Relaxed structures: Fm-3m TiN(100) on R-3c TeO3(10-11)

10 cells of TiN(100) on 4 of TeO3(10-11), with [021] along [10-1-2]; the film is strained by +3.2% and −3.4% in the plane and +0.2% along its normal. The learned potential PET-MAD placed the film on the substrate, for up to three pairs of terminations. DFT then relaxed up to 6 Å on each side of the interface, with the rest of the substrate held and the rest of the film rigid, and the same atoms of each slab alone.

The interface (60 N, 108 O, 36 Te and 60 Ti atoms), relaxed in r2SCAN+rVV10:
264
Lattice="0 9.1396 0 -9.7661 0 0 0 0 46.08" pbc="T T F"
O -9.447 8.348 7.121
O -4.564 8.348 7.121
O -8.722 1.885 7.205
O -3.839 1.885 7.205
O -5.047 7.188 7.48
O -0.164 7.188 7.48
Te -9.709 0.927 8.372
Te -4.826 0.927 8.372
Te -7.379 5.603 8.403
Te -2.496 5.603 8.403
O -8.93 4.578 8.716
O -4.047 4.578 8.716
O -6.539 0.047 8.767
O -1.656 0.047 8.767
O -5.616 2.493 9.268
O -0.733 2.493 9.268
O -8.019 7.114 9.322
O -3.136 7.114 9.322
O -6.439 4.989 9.918
O -1.556 4.989 9.918
O -8.882 0.401 10.017
O -3.999 0.401 10.017
Te -9.759 3.897 10.38
Te -4.876 3.897 10.38
Te -7.284 8.538 10.442
Te -2.401 8.538 10.442
O -8.173 2.907 10.78
O -3.29 2.907 10.78
O -5.721 7.499 10.786
O -0.838 7.499 10.786
O -9.028 5.399 11.335
O -4.145 5.399 11.335
O -6.535 0.86 11.399
O -1.651 0.86 11.399
O -5.728 3.315 11.978
O -0.845 3.315 11.978
O -8.164 7.869 11.998
O -3.281 7.869 11.998
Te -7.316 2.299 12.431
Te -2.433 2.299 12.431
Te -9.755 6.849 12.422
Te -4.872 6.849 12.422
O -8.888 1.294 12.819
O -4.005 1.294 12.819
O -6.451 5.853 12.821
O -1.568 5.853 12.821
O -8.011 3.758 13.432
O -3.128 3.758 13.432
O -5.57 8.328 13.432
O -0.687 8.328 13.432
O -6.447 1.656 13.997
O -1.564 1.656 13.997
O -8.889 6.226 13.997
O -4.005 6.226 13.997
Te -4.883 0.656 14.438
Te 0 0.656 14.438
Te -7.325 5.226 14.438
Te -2.442 5.226 14.438
O -5.761 4.227 14.878
O -0.877 4.227 14.878
O -8.202 8.796 14.878
O -3.319 8.796 14.878
O -9.08 2.125 15.443
O -4.197 2.125 15.443
O -6.638 6.695 15.443
O -1.755 6.695 15.443
O -5.761 0.024 16.009
O -0.877 0.024 16.009
O -8.202 4.593 16.009
O -3.319 4.593 16.009
Te -4.883 3.594 16.449
Te 0 3.594 16.449
Te -7.325 8.164 16.449
Te -2.442 8.164 16.449
O -6.447 2.594 16.889
O -1.564 2.594 16.889
O -8.889 7.164 16.889
O -4.005 7.164 16.889
O -8.011 0.492 17.454
O -3.128 0.492 17.454
O -5.57 5.062 17.454
O -0.687 5.062 17.454
O -8.889 2.961 18.02
O -4.005 2.961 18.02
O -6.447 7.53 18.02
O -1.564 7.53 18.02
Te -7.325 1.961 18.46
Te -2.442 1.961 18.46
Te -4.883 6.531 18.46
Te 0 6.531 18.46
O -5.761 0.961 18.9
O -0.877 0.961 18.9
O -8.202 5.531 18.9
O -3.319 5.531 18.9
O -6.638 3.429 19.466
O -1.755 3.429 19.466
O -9.08 7.999 19.466
O -4.197 7.999 19.466
O -8.214 1.341 20.055
O -3.313 1.33 20.055
O -5.767 5.927 20.053
O -0.874 5.906 20.058
Te -9.762 0.308 20.483
Te -4.89 0.341 20.481
Te -7.325 4.912 20.489
Te -2.429 4.89 20.467
O -8.909 3.914 20.931
O -4.009 3.903 20.885
O -1.576 8.434 20.937
O -6.481 8.539 20.973
O -5.586 1.798 21.529
O -0.734 1.752 21.511
O -3.173 6.321 21.506
O -8.031 6.369 21.551
O -1.56 4.24 22.094
O -6.433 4.296 22.076
O -8.891 8.828 22.129
O -4.032 8.824 22.09
Te -9.755 3.201 22.482
Te -4.847 3.3 22.476
Te -2.489 7.79 22.48
Te -7.295 7.843 22.559
O -3.332 2.212 22.887
O -8.199 2.251 22.943
O -0.885 6.786 22.912
O -5.77 6.897 23.009
O -1.768 0.087 23.538
O -9.068 4.657 23.581
O -4.137 4.673 23.596
O -6.693 0.12 23.817
O -0.875 2.538 24.135
O -5.742 2.722 24.074
O -3.239 7.145 24.128
O -8.255 7.181 24.238
Te -2.46 1.559 24.507
Te -0.041 6.129 24.469
Te -7.248 1.752 24.636
Te -4.815 6.172 24.718
O -1.613 0.309 26.125
O -5.861 1.599 26.218
O -9.707 4.035 26.199
O -6.671 4.667 26.174
O -3.552 5.425 26.17
O -4.744 8.036 26.162
Ti -1.717 0.07 27.831
Ti -9.602 3.754 27.833
Ti -6.646 4.624 27.833
Ti -4.685 8.224 27.841
Ti -5.687 1.829 27.925
Ti -3.624 5.481 27.921
N -6.67 0.02 28.32
N -3.682 0.955 28.251
N -0.774 1.885 28.312
N -7.631 2.763 28.275
N -4.652 3.675 28.289
N -1.763 4.621 28.319
N -8.598 5.559 28.317
N -5.675 6.436 28.315
N -2.695 7.352 28.277
N -9.56 8.268 28.262
Ti -8.619 0.974 28.414
Ti -2.72 2.76 28.403
Ti -0.778 6.459 28.416
Ti -7.619 7.362 28.416
Ti -4.74 3.696 30.346
Ti -6.534 0.042 30.403
N -1.756 0.043 30.406
Ti -3.697 0.921 30.365
N -8.577 0.956 30.371
N -5.651 1.871 30.373
Ti -0.776 1.898 30.394
Ti -7.6 2.81 30.363
N -2.747 2.78 30.364
N -9.571 3.7 30.424
N -6.623 4.609 30.394
Ti -1.765 4.61 30.408
Ti -8.542 5.455 30.407
N -3.696 5.518 30.389
Ti -5.617 6.418 30.353
N -0.776 6.445 30.375
N -7.619 7.357 30.367
Ti -2.786 7.378 30.358
Ti -9.635 8.304 30.415
N -4.684 8.259 30.374
Ti -8.603 0.959 32.446
Ti -2.723 2.779 32.444
Ti -0.785 6.444 32.449
N -6.63 0.045 32.529
Ti -1.761 0.04 32.52
N -3.705 0.952 32.522
Ti -5.66 1.861 32.509
N -0.776 1.869 32.536
N -7.604 2.784 32.526
Ti -9.542 3.698 32.521
N -4.683 3.697 32.518
Ti -6.633 4.608 32.514
N -1.752 4.611 32.54
N -8.583 5.524 32.531
Ti -3.726 5.536 32.518
N -5.65 6.434 32.525
Ti -7.589 7.348 32.459
N -2.732 7.351 32.52
N -9.569 8.267 32.536
Ti -4.663 8.262 32.51
Ti -6.635 0.041 34.644
N -1.749 0.04 34.615
N -8.585 0.954 34.615
Ti -3.705 0.955 34.644
N -5.655 1.868 34.615
Ti -0.775 1.869 34.644
Ti -7.611 2.783 34.644
N -2.725 2.782 34.615
N -9.562 3.696 34.615
Ti -4.681 3.697 34.644
N -6.632 4.61 34.615
Ti -1.752 4.611 34.644
Ti -8.588 5.525 34.644
N -3.702 5.524 34.615
Ti -5.658 6.439 34.644
N -0.772 6.438 34.615
N -7.608 7.352 34.615
Ti -2.728 7.353 34.644
Ti -9.564 8.267 34.644
N -4.679 8.266 34.615
N -6.632 0.039 36.746
Ti -1.751 0.039 36.726
Ti -8.587 0.953 36.726
N -3.703 0.953 36.746
Ti -5.657 1.867 36.726
N -0.773 1.867 36.746
N -7.609 2.781 36.746
Ti -2.727 2.781 36.726
Ti -9.563 3.695 36.726
N -4.679 3.695 36.746
Ti -6.634 4.609 36.726
N -1.749 4.609 36.746
N -8.585 5.523 36.746
Ti -3.704 5.522 36.726
N -5.656 6.437 36.746
Ti -0.774 6.436 36.726
Ti -7.61 7.35 36.726
N -2.726 7.351 36.746
N -9.562 8.265 36.746
Ti -4.68 8.264 36.726
Ti -6.631 0.039 38.727
Ti -3.701 0.953 38.727
Ti -0.772 1.867 38.727
Ti -7.608 2.781 38.727
Ti -4.678 3.695 38.727
Ti -1.748 4.609 38.727
Ti -8.584 5.522 38.727
Ti -5.655 6.436 38.727
Ti -2.725 7.35 38.727
Ti -9.561 8.264 38.727
N -1.747 0.04 38.911
N -8.583 0.954 38.911
N -5.653 1.868 38.911
N -2.723 2.782 38.911
N -9.56 3.696 38.911
N -6.63 4.61 38.911
N -3.7 5.524 38.911
N -0.77 6.438 38.911
N -7.607 7.352 38.911
N -4.677 8.266 38.911

The strained slab of Fm-3m TiN(100) alone (60 N and 60 Ti atoms), relaxed in r2SCAN+rVV10:
120
Lattice="0 9.1396 0 -9.7661 0 0 0 0 24" pbc="T T F"
N -6.618 0.036 6.674
N -3.688 0.95 6.674
N -0.759 1.864 6.674
N -7.595 2.778 6.674
N -4.665 3.692 6.675
N -1.735 4.606 6.674
N -8.571 5.52 6.674
N -5.641 6.434 6.674
N -2.712 7.348 6.674
N -9.548 8.261 6.674
Ti -1.735 0.036 6.848
Ti -8.571 0.95 6.848
Ti -5.641 1.864 6.848
Ti -2.711 2.778 6.848
Ti -9.548 3.692 6.848
Ti -6.618 4.606 6.848
Ti -3.688 5.52 6.848
Ti -0.758 6.434 6.848
Ti -7.594 7.348 6.848
Ti -4.665 8.261 6.848
N -1.735 0.036 8.825
N -8.571 0.95 8.825
N -5.641 1.864 8.825
N -2.711 2.778 8.825
N -9.548 3.692 8.825
N -6.618 4.606 8.825
N -3.688 5.52 8.825
N -0.758 6.434 8.825
N -7.594 7.348 8.825
N -4.664 8.262 8.825
Ti -6.618 0.036 8.866
Ti -3.688 0.95 8.866
Ti -0.757 1.864 8.866
Ti -7.594 2.778 8.866
Ti -4.664 3.692 8.866
Ti -1.735 4.606 8.866
Ti -8.571 5.52 8.866
Ti -5.641 6.434 8.866
Ti -2.711 7.347 8.866
Ti -9.548 8.262 8.866
Ti -1.735 0.036 10.918
Ti -8.572 0.95 10.918
Ti -5.641 1.864 10.918
Ti -2.711 2.778 10.918
Ti -9.547 3.692 10.918
Ti -6.618 4.606 10.918
Ti -3.688 5.52 10.918
Ti -0.758 6.434 10.918
Ti -7.594 7.348 10.918
Ti -4.665 8.262 10.918
N -6.618 0.036 10.977
N -3.688 0.95 10.977
N -0.758 1.864 10.977
N -7.594 2.778 10.977
N -4.665 3.692 10.977
N -1.735 4.606 10.977
N -8.571 5.52 10.977
N -5.641 6.434 10.977
N -2.712 7.348 10.977
N -9.547 8.262 10.977
N -1.733 0.036 13.045
N -8.569 0.95 13.045
N -5.639 1.864 13.045
N -2.71 2.778 13.045
N -9.546 3.692 13.045
N -6.616 4.606 13.045
N -3.686 5.52 13.045
N -0.756 6.434 13.045
N -7.593 7.348 13.045
N -4.663 8.262 13.045
Ti -6.619 0.037 13.074
Ti -3.689 0.951 13.074
Ti -0.759 1.865 13.074
Ti -7.595 2.779 13.074
Ti -4.666 3.693 13.074
Ti -1.736 4.607 13.074
Ti -8.572 5.521 13.074
Ti -5.642 6.435 13.074
Ti -2.712 7.348 13.074
Ti -9.549 8.262 13.074
N -6.617 0.035 15.176
Ti -1.735 0.034 15.156
Ti -8.571 0.948 15.156
N -3.687 0.949 15.176
Ti -5.641 1.862 15.156
N -0.757 1.863 15.176
N -7.593 2.777 15.176
Ti -2.711 2.776 15.156
Ti -9.548 3.69 15.156
N -4.663 3.691 15.176
Ti -6.618 4.604 15.156
N -1.734 4.605 15.176
N -8.57 5.519 15.176
Ti -3.688 5.518 15.156
N -5.64 6.433 15.176
Ti -0.758 6.432 15.156
Ti -7.594 7.346 15.156
N -2.71 7.347 15.176
N -9.546 8.261 15.176
Ti -4.665 8.26 15.156
Ti -6.615 0.034 17.157
Ti -3.686 0.948 17.157
Ti -0.756 1.862 17.157
Ti -7.592 2.776 17.157
Ti -4.662 3.69 17.157
Ti -1.732 4.604 17.157
Ti -8.569 5.518 17.157
Ti -5.639 6.432 17.157
Ti -2.709 7.346 17.157
Ti -9.545 8.26 17.157
N -1.731 0.036 17.341
N -8.567 0.95 17.341
N -5.638 1.864 17.341
N -2.708 2.778 17.341
N -9.544 3.692 17.341
N -6.614 4.606 17.341
N -3.684 5.52 17.341
N -0.754 6.434 17.341
N -7.591 7.348 17.341
N -4.661 8.262 17.341
